Relaxed surfaces of Se7Lu4In2 (P21/m)

Miller indices refer to the conventional cell with roughly a = 7.6 Å, b = 4.1 Å, c = 23.0 Å, beta = 93.5°. A slab's termination, or an adsorbate's site, needn't be the most stable one. Unless it was free, the lattice is the bulk crystal's, which may come from another functional.

A (001) slab (4 In, 8 Lu and 14 Se atoms), relaxed in r2SCAN+rVV10:
26
Lattice="4.0078 0 0 0 7.5858 0 0 0 35.0985" pbc="T T F"
Se 1.002 1.324 7.601
Se 3.006 5.193 7.739
Lu 3.006 2.678 8.884
Lu 1.002 6.557 8.915
Se 3.006 0.249 10.725
Se 1.002 3.695 10.688
Lu 1.002 1.467 12.36
In 3.006 5.198 12.492
Se 3.006 2.542 13.946
Se 1.002 6.986 14.264
Lu 3.006 0.499 15.842
In 1.002 4.318 15.803
Se 1.002 1.646 17.451
Se 3.006 5.94 17.648
In 3.006 3.268 19.296
Lu 1.002 7.087 19.256
Se 3.006 0.6 20.835
Se 1.002 5.044 21.152
In 1.002 2.388 22.607
Lu 3.006 6.119 22.738
Se 3.006 3.891 24.411
Se 1.002 7.337 24.373
Lu 3.006 1.029 26.184
Lu 1.002 4.908 26.215
Se 1.002 2.393 27.36
Se 3.006 6.262 27.497
